Relaxed structures from a DFT study of Cl substituting for Sc at the Σ11 (113)[1-10] symmetric tilt grain boundary in L12 Al3Sc

They can include metastable forms and reference structures, such as a clean host or a free molecule. Learned potentials proposed many of the starting structures, and made any amorphous part.

A periodic cell (Al132ClSc43), relaxed in r2SCAN with the first 24 atoms held:
176
Lattice="11.5587 0 0 -2.8897 9.5839 0 0 0 27.6791" pbc="T T T"
Al 4.335 4.705 0
Al 10.114 4.705 0
Sc 1.445 4.833 0
Sc 7.224 4.833 0
Al 0.033 9.565 0
Al 2.856 9.565 0
Al 5.812 9.565 0
Al 8.636 9.565 0
Al -0.01 2.573 1.354
Al 2.9 2.573 1.354
Al 5.769 2.573 1.354
Al 8.679 2.573 1.354
Al 1.445 7.404 1.386
Al 7.224 7.404 1.386
Sc -1.445 7.397 1.471
Sc 4.335 7.397 1.471
Sc -1.445 7.397 26.208
Sc 4.335 7.397 26.208
Al -0.01 2.573 26.325
Al 2.9 2.573 26.325
Al 5.769 2.573 26.325
Al 8.679 2.573 26.325
Al 1.445 7.404 26.293
Al 7.224 7.404 26.293
Sc 4.335 0.412 2.616
Sc 10.113 0.412 2.618
Al 1.446 0.466 2.56
Al 7.224 0.465 2.562
Al 0.008 5.19 2.554
Al 2.884 5.191 2.556
Al 5.788 5.19 2.556
Al 8.662 5.19 2.554
Sc 1.447 3.05 3.838
Al 4.336 3.049 3.812
Sc 7.226 3.047 3.838
Al 10.115 3.048 3.812
Al 0.005 7.847 3.856
Al 2.888 7.845 3.858
Al 5.781 7.843 3.854
Al 8.668 7.845 3.853
Sc -1.444 5.661 5.038
Sc 4.337 5.657 5.047
Al 0.004 0.875 5.069
Al 2.889 0.876 5.072
Al 5.783 0.875 5.073
Al 8.666 0.874 5.071
Al 1.445 5.67 5.056
Al 7.226 5.667 5.051
Al 0 3.495 6.31
Al 2.891 3.491 6.312
Al 5.781 3.49 6.312
Al 8.672 3.494 6.31
Al -1.442 8.275 6.317
Sc 1.446 8.286 6.32
Al 4.335 8.276 6.317
Sc 7.226 8.281 6.307
Sc 1.446 1.309 7.532
Sc 7.227 1.311 7.534
Al 10.115 1.316 7.533
Al -0.003 6.098 7.535
Al 2.894 6.099 7.54
Al 5.779 6.098 7.541
Al 8.673 6.096 7.536
Al 4.336 1.322 7.554
Al 1.456 3.917 8.799
Sc 4.336 3.936 8.794
Al 7.216 3.92 8.806
Sc 10.114 3.928 8.807
Al 0.002 8.724 8.783
Al 2.893 8.72 8.784
Al 5.782 8.717 8.767
Al 8.669 8.719 8.767
Al 0.012 1.746 9.993
Al 8.663 1.745 9.997
Al -1.441 6.538 10.024
Sc 1.445 6.547 9.995
Al 4.333 6.522 10.037
Sc 7.226 6.555 10.005
Al 5.756 1.75 10.057
Al 2.916 1.751 10.055
Sc -1.465 9.159 11.214
Sc 4.358 9.154 11.215
Al 0.015 4.393 11.284
Al 2.913 4.351 11.316
Al 5.756 4.356 11.326
Al 8.661 4.401 11.29
Al 7.227 9.137 11.277
Al 1.444 9.188 11.324
Al 1.498 2.185 12.445
Sc 10.122 2.2 12.375
Al 7.189 2.188 12.451
Al -0.002 6.99 12.46
Al 2.874 7.005 12.467
Al 5.786 7.029 12.489
Al 8.682 7.015 12.482
Cl 4.333 2.137 12.884
Al 0.002 0.046 13.834
Al 8.662 0.053 13.834
Sc 1.416 4.781 13.837
Sc 7.254 4.8 13.842
Al -1.444 4.865 13.824
Al 4.34 4.981 13.838
Al -0.14 9.423 13.841
Al 3.027 9.452 13.845
Al 1.404 2.183 15.183
Al 7.252 2.191 15.185
Al -0.034 6.975 15.196
Al 2.916 7.005 15.197
Al 5.764 7.048 15.188
Al 8.677 7.021 15.193
Sc 4.327 2.174 15.26
Sc 10.108 2.185 15.322
Al 1.44 9.127 16.34
Al 0.007 4.387 16.393
Al 2.885 4.386 16.36
Al 5.774 4.391 16.355
Al 8.661 4.396 16.394
Al 7.221 9.122 16.407
Sc -1.452 9.172 16.454
Sc 4.334 9.191 16.463
Al 4.332 6.54 17.635
Al 0.001 1.744 17.693
Al 2.879 1.74 17.677
Al 5.781 1.748 17.677
Al 8.661 1.749 17.694
Al -1.449 6.539 17.651
Sc 1.445 6.546 17.659
Sc 7.216 6.535 17.664
Al 1.443 3.924 18.884
Sc 4.331 3.932 18.861
Al 7.221 3.924 18.887
Sc 10.113 3.927 18.876
Al -0.003 8.713 18.9
Al 2.883 8.716 18.9
Al 5.782 8.712 18.907
Al 8.661 8.71 18.907
Sc 1.444 1.309 20.141
Al 4.332 1.318 20.137
Sc 7.22 1.31 20.14
Al -0.004 6.097 20.136
Al 2.888 6.095 20.132
Al 5.774 6.094 20.135
Al 8.668 6.096 20.141
Al 10.111 1.315 20.15
Al -0.001 3.495 21.369
Al 2.889 3.492 21.367
Al 5.775 3.491 21.368
Al 8.667 3.494 21.371
Al -1.447 8.273 21.36
Sc 1.442 8.28 21.366
Al 4.331 8.273 21.36
Sc 7.221 8.277 21.374
Al 0.001 0.874 22.608
Al 2.887 0.876 22.607
Al 5.78 0.876 22.607
Al 8.664 0.875 22.608
Sc -1.446 5.661 22.636
Al 1.444 5.667 22.624
Sc 4.333 5.66 22.631
Al 7.222 5.665 22.628
Sc 1.444 3.048 23.84
Sc 7.223 3.047 23.841
Al 0.002 7.845 23.824
Al 2.886 7.842 23.823
Al 5.78 7.843 23.825
Al 8.666 7.844 23.826
Al 4.333 3.049 23.865
Al 10.113 3.049 23.869
Sc 4.334 0.411 25.061
Sc 10.113 0.411 25.062
Al 1.445 0.466 25.12
Al 7.223 0.466 25.119
Al 0.008 5.189 25.123
Al 2.88 5.191 25.122
Al 5.786 5.188 25.123
Al 8.659 5.191 25.124

A periodic cell (Al132ClSc43), relaxed in r2SCAN with the first 24 atoms held:
176
Lattice="11.5587 0 0 -2.8897 9.5839 0 0 0 27.6791" pbc="T T T"
Al 4.335 4.705 0
Al 10.114 4.705 0
Sc 1.445 4.833 0
Sc 7.224 4.833 0
Al 0.033 9.565 0
Al 2.856 9.565 0
Al 5.812 9.565 0
Al 8.636 9.565 0
Al -0.01 2.573 1.354
Al 2.9 2.573 1.354
Al 5.769 2.573 1.354
Al 8.679 2.573 1.354
Al 1.445 7.404 1.386
Al 7.224 7.404 1.386
Sc -1.445 7.397 1.471
Sc 4.335 7.397 1.471
Sc -1.445 7.397 26.208
Sc 4.335 7.397 26.208
Al -0.01 2.573 26.325
Al 2.9 2.573 26.325
Al 5.769 2.573 26.325
Al 8.679 2.573 26.325
Al 1.445 7.404 26.293
Al 7.224 7.404 26.293
Sc 4.335 0.416 2.617
Sc 10.113 0.414 2.616
Al 1.445 0.467 2.561
Al 7.225 0.467 2.559
Al 0.009 5.193 2.553
Al 2.883 5.195 2.558
Al 5.787 5.194 2.559
Al 8.661 5.193 2.554
Sc 1.446 3.054 3.831
Al 4.334 3.059 3.812
Sc 7.225 3.051 3.839
Al 10.116 3.056 3.806
Al 0.004 7.85 3.851
Al 2.888 7.852 3.855
Al 5.781 7.851 3.854
Al 8.667 7.851 3.851
Sc -1.444 5.671 5.039
Al 0.004 0.883 5.065
Al 2.887 0.884 5.067
Al 5.782 0.883 5.073
Al 8.667 0.881 5.071
Al 1.447 5.677 5.051
Sc 4.335 5.678 5.056
Al 7.224 5.679 5.05
Al 0.003 3.505 6.296
Al 2.888 3.508 6.299
Al 5.779 3.51 6.307
Al 8.671 3.507 6.303
Al -1.443 8.287 6.307
Sc 1.449 8.296 6.306
Al 4.336 8.296 6.338
Sc 7.223 8.296 6.304
Sc 1.445 1.32 7.531
Al 4.342 1.328 7.536
Sc 7.226 1.332 7.525
Al 10.108 1.328 7.531
Al 0.003 6.118 7.526
Al 2.893 6.127 7.546
Al 5.779 6.124 7.546
Al 8.667 6.116 7.527
Al 1.447 3.94 8.774
Al 7.223 3.926 8.793
Sc 4.327 3.964 8.781
Sc 10.122 3.958 8.777
Al 0.013 8.732 8.765
Al 5.749 8.747 8.849
Al 8.661 8.728 8.766
Al 2.921 8.751 8.851
Al 5.777 1.739 9.997
Al 8.673 1.736 9.997
Al 0.008 1.768 9.975
Al 2.886 1.768 9.978
Al -1.441 6.56 10.016
Sc 1.438 6.556 9.995
Sc 7.233 6.552 9.996
Al 4.331 6.622 10.092
Sc -1.442 9.181 11.196
Al 0.01 4.416 11.264
Al 2.867 4.401 11.256
Al 5.756 4.434 11.261
Al 8.702 4.444 11.27
Al 1.436 9.148 11.252
Al 7.236 9.143 11.252
Al 7.229 2.325 12.273
Cl 4.336 9.438 12.261
Al 1.45 2.168 12.423
Sc 4.294 2.248 12.381
Sc 10.16 2.239 12.378
Al 2.833 6.941 12.459
Al -0.016 7.021 12.476
Al 5.836 6.958 12.457
Al 8.687 7.026 12.475
Sc 1.427 4.696 13.836
Sc 7.24 4.729 13.835
Al -1.444 4.882 13.832
Al 4.331 4.882 13.846
Al -2.821 9.582 13.813
Al -0.07 9.577 13.813
Al 2.697 9.515 14.002
Al 5.969 9.52 14.004
Al 7.216 2.109 15.119
Al 2.891 6.993 15.143
Al 5.768 6.995 15.143
Al 1.438 2.15 15.21
Al -0.008 6.999 15.172
Al 8.675 7.003 15.171
Sc 4.32 2.158 15.318
Sc 10.116 2.167 15.315
Al 0.005 4.379 16.387
Al 2.874 4.372 16.381
Al 5.793 4.356 16.366
Al 8.652 4.366 16.376
Al 1.419 9.117 16.466
Sc 4.33 9.15 16.457
Al 7.243 9.115 16.465
Sc -1.447 9.157 16.466
Al -1.448 6.518 17.648
Al 4.332 6.518 17.621
Al 0.003 1.726 17.696
Al 2.877 1.729 17.696
Al 5.79 1.733 17.685
Al 8.653 1.729 17.685
Sc 1.443 6.524 17.661
Sc 7.221 6.516 17.653
Al 1.442 3.913 18.891
Sc 4.333 3.919 18.86
Al 7.222 3.905 18.888
Sc 10.109 3.911 18.87
Al -0.006 8.691 18.916
Al 2.889 8.691 18.911
Al 5.775 8.69 18.909
Al 8.665 8.69 18.915
Sc 1.442 1.294 20.148
Al 4.333 1.303 20.146
Sc 7.222 1.292 20.144
Al 10.11 1.3 20.149
Al -0.007 6.083 20.14
Al 2.889 6.083 20.139
Al 5.775 6.082 20.134
Al 8.669 6.081 20.137
Al -0.004 3.483 21.371
Al 2.891 3.484 21.37
Al 5.774 3.482 21.368
Al 8.668 3.481 21.37
Al -1.447 8.26 21.37
Sc 1.443 8.27 21.373
Al 4.332 8.26 21.367
Sc 7.22 8.267 21.372
Al 0 0.867 22.61
Al 2.888 0.868 22.61
Al 5.78 0.867 22.609
Al 8.665 0.867 22.61
Sc -1.447 5.651 22.637
Al 1.443 5.657 22.624
Sc 4.333 5.652 22.635
Al 7.222 5.656 22.624
Sc 1.444 3.042 23.842
Sc 7.223 3.042 23.84
Al 0.002 7.837 23.826
Al 2.886 7.837 23.827
Al 5.781 7.837 23.826
Al 8.665 7.836 23.826
Al 4.333 3.045 23.867
Al 10.113 3.043 23.869
Sc 4.334 0.409 25.062
Sc 10.113 0.407 25.063
Al 1.444 0.463 25.122
Al 7.223 0.463 25.121
Al 0.007 5.187 25.124
Al 2.88 5.187 25.124
Al 5.786 5.185 25.124
Al 8.66 5.188 25.125

A periodic cell (Al132ClSc43), relaxed in r2SCAN with the first 24 atoms held:
176
Lattice="11.5587 0 0 -2.8897 9.5839 0 0 0 27.6791" pbc="T T T"
Al 4.335 4.705 0
Al 10.114 4.705 0
Sc 1.445 4.833 0
Sc 7.224 4.833 0
Al 0.033 9.565 0
Al 2.856 9.565 0
Al 5.812 9.565 0
Al 8.636 9.565 0
Al -0.01 2.573 1.354
Al 2.9 2.573 1.354
Al 5.769 2.573 1.354
Al 8.679 2.573 1.354
Al 1.445 7.404 1.386
Al 7.224 7.404 1.386
Sc -1.445 7.397 1.471
Sc 4.335 7.397 1.471
Sc -1.445 7.397 26.208
Sc 4.335 7.397 26.208
Al -0.01 2.573 26.325
Al 2.9 2.573 26.325
Al 5.769 2.573 26.325
Al 8.679 2.573 26.325
Al 1.445 7.404 26.293
Al 7.224 7.404 26.293
Al 1.444 0.467 2.545
Al 7.223 0.467 2.548
Al 0.008 5.19 2.544
Al 2.882 5.19 2.542
Al 5.789 5.19 2.542
Al 8.66 5.191 2.544
Sc 4.333 0.411 2.606
Sc 10.112 0.412 2.606
Sc 1.445 3.049 3.819
Al 4.335 3.05 3.793
Sc 7.225 3.05 3.824
Al 10.113 3.05 3.797
Al 0.003 7.845 3.841
Al 2.888 7.847 3.842
Al 5.782 7.844 3.841
Al 8.664 7.845 3.84
Al 0 0.876 5.048
Al 2.886 0.875 5.047
Al 5.783 0.875 5.049
Al 8.662 0.875 5.049
Sc -1.446 5.664 5.023
Al 1.445 5.667 5.029
Sc 4.34 5.662 5.02
Al 7.226 5.668 5.031
Al -0.002 3.496 6.278
Al 2.889 3.495 6.271
Al 5.785 3.496 6.275
Al 8.668 3.497 6.285
Al -1.446 8.272 6.293
Sc 1.444 8.281 6.287
Al 4.337 8.274 6.295
Sc 7.223 8.28 6.282
Sc 1.446 1.308 7.502
Al 4.337 1.316 7.488
Sc 7.221 1.311 7.513
Al 10.106 1.316 7.486
Al -0.004 6.094 7.507
Al 2.898 6.1 7.499
Al 5.785 6.102 7.516
Al 8.667 6.098 7.516
Al 1.442 3.926 8.741
Sc 4.352 3.929 8.724
Al 0.006 8.717 8.744
Al 2.895 8.716 8.748
Al 8.668 8.703 8.743
Al 7.226 3.928 8.772
Sc 10.107 3.933 8.766
Al 5.794 8.72 8.752
Al -0.069 1.7 9.885
Al 2.897 1.748 9.93
Sc 1.448 6.555 9.95
Al 5.778 1.75 9.958
Al 8.649 1.755 9.961
Al -1.435 6.537 10.009
Al 4.341 6.548 9.992
Sc 7.229 6.538 10.007
Al 2.885 4.437 11.131
Sc -1.426 9.169 11.194
Sc 4.342 9.192 11.208
Al 0.035 4.414 11.285
Al 5.746 4.397 11.294
Al 8.661 4.404 11.265
Al 1.465 9.09 11.26
Al 7.242 9.126 11.276
Al 1.299 2.176 12.143
Sc 4.299 2.132 12.316
Sc 10.074 2.193 12.335
Al 7.193 2.201 12.444
Al 0.041 6.953 12.481
Al 2.891 6.97 12.468
Al 8.724 7.015 12.489
Al 5.811 7.066 12.477
Al 5.811 0.019 13.84
Al 8.625 0.041 13.838
Al 0.073 0.139 13.839
Cl 2.512 3.288 13.836
Al -1.286 4.847 13.838
Sc 7.264 4.792 13.838
Al 4.424 5.138 13.838
Al 0.004 9.425 13.837
Al 7.189 2.202 15.231
Al 0.04 6.953 15.197
Al 2.892 6.974 15.209
Al 8.723 7.017 15.188
Al 5.81 7.068 15.199
Sc 10.07 2.195 15.341
Sc 4.296 2.135 15.361
Al 1.296 2.18 15.531
Al 0.035 4.415 16.391
Al 5.747 4.398 16.383
Al 8.66 4.406 16.412
Al 1.463 9.092 16.415
Al 7.24 9.127 16.4
Al 2.883 4.44 16.545
Sc -1.428 9.172 16.482
Sc 4.34 9.194 16.471
Al 2.895 1.749 17.747
Al 5.776 1.752 17.718
Al 8.648 1.757 17.716
Al -1.435 6.54 17.667
Sc 7.228 6.539 17.671
Sc 1.448 6.556 17.728
Al 4.34 6.55 17.685
Al -0.07 1.703 17.791
Al 1.442 3.928 18.936
Al 7.225 3.93 18.905
Sc 10.106 3.934 18.912
Al 0.004 8.718 18.933
Al 2.893 8.718 18.93
Al 5.792 8.721 18.926
Al 8.667 8.704 18.935
Sc 4.351 3.931 18.953
Sc 1.446 1.31 20.175
Al 4.337 1.317 20.19
Sc 7.221 1.313 20.165
Al 10.105 1.317 20.192
Al -0.005 6.095 20.17
Al 2.897 6.101 20.179
Al 5.784 6.104 20.162
Al 8.666 6.099 20.161
Al -0.003 3.498 21.399
Al 2.888 3.497 21.406
Al 5.784 3.498 21.403
Al 8.667 3.498 21.393
Al -1.447 8.273 21.383
Sc 1.443 8.281 21.391
Al 4.336 8.275 21.382
Sc 7.222 8.281 21.396
Al 0.001 0.877 22.63
Al 2.887 0.876 22.631
Al 5.783 0.875 22.629
Al 8.662 0.876 22.63
Al 7.225 5.668 22.646
Sc -1.447 5.665 22.655
Al 1.445 5.668 22.65
Sc 4.338 5.662 22.658
Al 0.002 7.845 23.837
Al 2.888 7.846 23.836
Al 5.781 7.846 23.837
Al 8.665 7.845 23.839
Sc 1.444 3.049 23.86
Al 4.334 3.049 23.884
Sc 7.224 3.05 23.854
Al 10.112 3.05 23.882
Sc 4.334 0.411 25.072
Sc 10.114 0.412 25.073
Al 1.445 0.467 25.135
Al 7.223 0.468 25.132
Al 0.008 5.189 25.134
Al 2.881 5.191 25.136
Al 5.788 5.189 25.137
Al 8.659 5.191 25.135

A periodic cell (Al132ClSc43), relaxed in r2SCAN with the first 24 atoms held:
176
Lattice="11.5587 0 0 -2.8897 9.5839 0 0 0 27.6791" pbc="T T T"
Al 4.335 4.705 0
Al 10.114 4.705 0
Sc 1.445 4.833 0
Sc 7.224 4.833 0
Al 0.033 9.565 0
Al 2.856 9.565 0
Al 5.812 9.565 0
Al 8.636 9.565 0
Al -0.01 2.573 1.354
Al 2.9 2.573 1.354
Al 5.769 2.573 1.354
Al 8.679 2.573 1.354
Al 1.445 7.404 1.386
Al 7.224 7.404 1.386
Sc -1.445 7.397 1.471
Sc 4.335 7.397 1.471
Sc -1.445 7.397 26.208
Sc 4.335 7.397 26.208
Al -0.01 2.573 26.325
Al 2.9 2.573 26.325
Al 5.769 2.573 26.325
Al 8.679 2.573 26.325
Al 1.445 7.404 26.293
Al 7.224 7.404 26.293
Al 0.01 5.187 2.547
Al 2.882 5.188 2.548
Sc 4.333 0.411 2.608
Sc 10.115 0.406 2.619
Al 1.446 0.467 2.556
Al 7.224 0.469 2.558
Al 5.791 5.191 2.552
Al 8.66 5.191 2.551
Sc 1.447 3.047 3.834
Al 4.337 3.044 3.808
Al 10.114 3.045 3.807
Sc 7.226 3.052 3.845
Al 0.005 7.847 3.853
Al 2.885 7.846 3.853
Al 5.78 7.839 3.852
Al 8.672 7.84 3.852
Sc -1.435 5.657 5.016
Sc 4.329 5.655 5.019
Al 0.008 0.878 5.067
Al 2.89 0.871 5.065
Al 5.777 0.874 5.063
Al 8.668 0.88 5.065
Al 1.446 5.666 5.053
Al 7.226 5.673 5.062
Al -0.005 3.498 6.296
Al 2.896 3.5 6.296
Al 5.778 3.501 6.313
Al 8.677 3.498 6.314
Al -1.451 8.273 6.321
Sc 1.446 8.276 6.317
Al 4.345 8.265 6.316
Sc 7.226 8.296 6.282
Sc 1.454 1.333 7.524
Al 4.34 1.309 7.524
Sc 7.22 1.301 7.509
Al 10.113 1.3 7.528
Al -0.008 6.088 7.534
Al 2.9 6.091 7.534
Al 5.801 6.101 7.572
Al 8.655 6.098 7.571
Al 1.446 3.933 8.791
Sc 4.311 3.911 8.788
Al 7.225 3.946 8.792
Sc 10.142 3.898 8.79
Al -0.006 8.716 8.775
Al 2.898 8.716 8.778
Al 5.798 8.681 8.791
Al 8.657 8.683 8.793
Al 0.01 1.733 9.996
Al 2.887 1.745 9.987
Al 8.665 1.744 9.984
Al 5.785 1.755 9.973
Al -1.476 6.533 10.031
Sc 1.447 6.542 10.003
Al 4.371 6.542 10.03
Cl 7.234 6.513 9.964
Al 7.225 9.094 11.25
Sc -1.423 9.193 11.237
Sc 4.318 9.207 11.232
Al 0.012 4.397 11.272
Al 2.887 4.402 11.276
Al 5.796 4.423 11.262
Al 8.652 4.418 11.261
Al 1.449 9.122 11.264
Al 1.45 2.195 12.438
Sc 4.331 2.174 12.376
Sc 10.125 2.197 12.399
Al 7.228 2.203 12.45
Al 0.002 7.015 12.479
Al 2.893 7.017 12.477
Al 5.815 7.007 12.464
Al 8.628 7.002 12.464
Al 2.852 0.018 13.845
Al 5.812 0.017 13.847
Al 8.628 0.03 13.85
Sc 1.442 4.765 13.82
Al 4.34 4.895 13.846
Al 0.041 0.032 13.853
Sc 7.224 4.76 13.861
Al -1.452 4.893 13.852
Al 1.436 2.182 15.216
Al 7.219 2.182 15.23
Al -0.005 7.018 15.198
Al 2.888 7.023 15.197
Al 5.764 7.024 15.191
Al 8.682 7.02 15.193
Sc 4.33 2.197 15.312
Sc 10.104 2.198 15.322
Al 0.007 4.406 16.39
Al 2.876 4.408 16.388
Al 5.786 4.402 16.399
Al 8.657 4.404 16.404
Al 1.441 9.127 16.405
Al 7.222 9.127 16.398
Sc -1.447 9.184 16.465
Sc 4.331 9.184 16.469
Al -1.446 6.546 17.645
Al 4.331 6.545 17.643
Al 0.001 1.756 17.696
Al 2.882 1.753 17.692
Al 5.779 1.753 17.696
Al 8.661 1.755 17.702
Sc 1.443 6.546 17.691
Sc 7.222 6.548 17.68
Al 1.442 3.929 18.898
Sc 4.33 3.936 18.883
Al 7.222 3.93 18.896
Sc 10.114 3.937 18.887
Al -0.001 8.72 18.912
Al 2.885 8.719 18.913
Al 5.779 8.719 18.915
Al 8.664 8.72 18.913
Sc 1.443 1.315 20.148
Al -0.004 6.099 20.15
Al 2.889 6.099 20.149
Al 5.776 6.1 20.147
Al 8.668 6.1 20.148
Al 4.332 1.321 20.157
Sc 7.222 1.314 20.151
Al 10.112 1.321 20.159
Al -0.002 3.496 21.38
Al 2.89 3.496 21.379
Al 5.777 3.497 21.378
Al 8.668 3.497 21.38
Al -1.447 8.278 21.369
Sc 1.443 8.283 21.376
Al 4.333 8.277 21.37
Sc 7.222 8.283 21.378
Al 0.002 0.878 22.614
Al 2.886 0.878 22.613
Al 5.781 0.877 22.614
Al 8.665 0.878 22.615
Sc -1.447 5.663 22.642
Al 1.444 5.668 22.631
Sc 4.333 5.662 22.641
Al 7.223 5.668 22.631
Sc 1.444 3.049 23.847
Sc 7.223 3.05 23.846
Al 0.002 7.846 23.828
Al 2.887 7.845 23.828
Al 5.78 7.847 23.828
Al 8.666 7.846 23.829
Al 4.334 3.05 23.872
Al 10.113 3.05 23.872
Sc 4.335 0.412 25.064
Sc 10.114 0.412 25.065
Al 1.445 0.467 25.124
Al 7.224 0.468 25.124
Al 0.008 5.189 25.127
Al 2.88 5.191 25.127
Al 5.786 5.188 25.128
Al 8.66 5.191 25.128

A slab (Al132ClSc43), relaxed in r2SCAN with the first 24 atoms held:
176
Lattice="11.5587 0 0 -2.8897 9.5839 0 0 0 39.16" pbc="T T F"
Sc -1.445 7.403 18.724
Sc 4.334 7.403 18.724
Al -0.007 2.579 18.839
Al 2.896 2.579 18.839
Al 5.773 2.579 18.839
Al 8.675 2.579 18.839
Al 1.444 7.412 18.81
Al 7.224 7.412 18.81
Al 4.334 4.71 20.189
Al 10.114 4.71 20.189
Sc 1.444 4.84 20.193
Sc 7.224 4.84 20.193
Al 0.034 9.574 20.193
Al 2.855 9.574 20.193
Al 5.814 9.574 20.193
Al 8.635 9.574 20.193
Al -0.008 2.581 21.546
Al 2.897 2.581 21.546
Al 5.772 2.581 21.546
Al 8.677 2.581 21.546
Al 1.444 7.412 21.581
Al 7.224 7.412 21.581
Sc -1.445 7.401 21.663
Sc 4.334 7.401 21.663
Cl 3.093 4.752 4.574
Sc 1.448 4.758 6.44
Sc 7.249 4.732 6.524
Al 8.761 0.004 6.581
Al -1.45 4.986 6.552
Al 4.361 5.021 6.582
Al 0.093 9.567 6.605
Al 2.808 9.553 6.599
Al 8.596 9.574 6.591
Al 1.453 2.123 7.571
Al 7.233 2.102 7.562
Al 0.021 6.996 7.639
Al 5.822 7.042 7.566
Al 8.66 7.004 7.618
Sc 4.357 2.218 7.728
Sc 10.119 2.256 7.662
Al 2.853 7.008 7.688
Al 0.009 4.371 8.925
Al 2.878 4.36 8.912
Al 8.694 4.369 8.949
Al 5.827 4.319 8.972
Sc -1.439 9.128 8.988
Sc 4.341 9.129 8.987
Al 1.449 9.152 9.012
Al 7.231 9.171 8.991
Al -1.446 6.516 10.126
Al 4.327 6.514 10.11
Al 5.799 1.743 10.179
Al 0.017 1.76 10.151
Al 2.877 1.754 10.164
Al 8.664 1.761 10.155
Sc 1.445 6.516 10.234
Sc 7.218 6.516 10.186
Al 1.446 3.925 11.438
Sc 4.333 3.927 11.406
Al 7.231 3.927 11.438
Sc 10.124 3.927 11.424
Al -0.005 8.704 11.436
Al 2.902 8.704 11.439
Al 5.777 8.702 11.422
Al 8.676 8.701 11.425
Sc 1.445 1.315 12.648
Al 4.338 1.315 12.649
Al 10.117 1.312 12.643
Sc 7.232 1.314 12.653
Al -0.005 6.097 12.67
Al 2.898 6.096 12.667
Al 5.777 6.097 12.66
Al 8.672 6.096 12.66
Al -0.001 3.49 13.895
Al 2.898 3.489 13.893
Al 5.779 3.492 13.89
Al 8.676 3.49 13.895
Al -1.446 8.282 13.896
Sc 1.445 8.285 13.89
Al 4.334 8.281 13.895
Sc 7.223 8.285 13.881
Al 0.001 0.882 15.12
Al 2.888 0.881 15.122
Al 5.782 0.882 15.122
Al 8.667 0.879 15.122
Al 1.446 5.668 15.144
Al 7.224 5.67 15.138
Sc -1.444 5.662 15.161
Sc 4.336 5.664 15.158
Al 0.003 7.849 16.344
Al 2.887 7.849 16.343
Al 5.782 7.85 16.343
Al 8.666 7.849 16.342
Sc 1.446 3.051 16.358
Al 4.335 3.053 16.385
Sc 7.226 3.053 16.357
Al 10.115 3.052 16.388
Sc 4.334 0.418 17.576
Sc 10.113 0.418 17.576
Al 1.445 0.47 17.634
Al 7.225 0.47 17.634
Al 0.011 5.196 17.64
Al 2.881 5.196 17.641
Al 5.789 5.197 17.638
Al 8.659 5.197 17.64
Al 0.008 5.196 22.746
Al 2.88 5.197 22.745
Al 5.789 5.196 22.745
Al 8.659 5.197 22.744
Sc 4.335 0.419 22.804
Sc 10.113 0.419 22.805
Al 1.444 0.471 22.753
Al 7.224 0.47 22.754
Al 4.334 3.05 24.005
Sc 1.445 3.053 24.023
Sc 7.224 3.051 24.024
Al 10.114 3.051 24.011
Al 5.779 7.856 24.05
Al 8.667 7.856 24.048
Al 0 7.858 24.051
Al 2.89 7.856 24.051
Sc -1.445 5.669 25.231
Al 1.443 5.676 25.225
Sc 4.335 5.663 25.23
Al 7.226 5.674 25.225
Al 0.004 0.881 25.262
Al 2.885 0.879 25.265
Al 5.783 0.878 25.265
Al 8.664 0.88 25.263
Al 0.001 3.492 26.491
Al 2.882 3.489 26.491
Al 5.787 3.489 26.491
Al 8.668 3.492 26.491
Al -1.444 8.284 26.522
Sc 1.444 8.296 26.517
Al 4.335 8.284 26.519
Sc 7.225 8.293 26.511
Sc 1.449 1.321 27.743
Al 4.333 1.318 27.74
Sc 7.22 1.32 27.746
Al 10.114 1.325 27.718
Al 0.007 6.089 27.715
Al 2.883 6.091 27.71
Al 5.787 6.089 27.71
Al 8.662 6.085 27.715
Sc 4.334 3.906 28.907
Al 1.45 3.899 29.043
Al 7.219 3.895 29.043
Sc 10.114 3.915 28.95
Al 0.01 8.743 29.009
Al 2.877 8.735 29.008
Al 5.795 8.73 28.992
Al 8.655 8.736 28.994
Sc 1.44 6.517 30.149
Al 4.33 6.518 30.137
Al 8.673 1.739 30.218
Al -0.01 1.75 30.213
Al -1.439 6.547 30.152
Sc 7.229 6.51 30.159
Al 2.942 1.774 30.332
Al 5.732 1.764 30.334
Al 2.922 4.338 31.482
Al 5.751 4.31 31.482
Sc -1.481 9.198 31.461
Sc 4.369 9.155 31.454
Al -0.011 4.396 31.57
Al 8.663 4.368 31.561
Al 7.221 9.041 31.608
Al 1.445 9.178 31.603
Al 2.965 6.931 32.534
Al 5.669 6.853 32.544
Al 1.417 2.319 32.559
Al 7.254 2.279 32.564
Al 8.77 6.925 32.553
Al -0.067 7.006 32.55
Sc 10.116 2.09 32.676
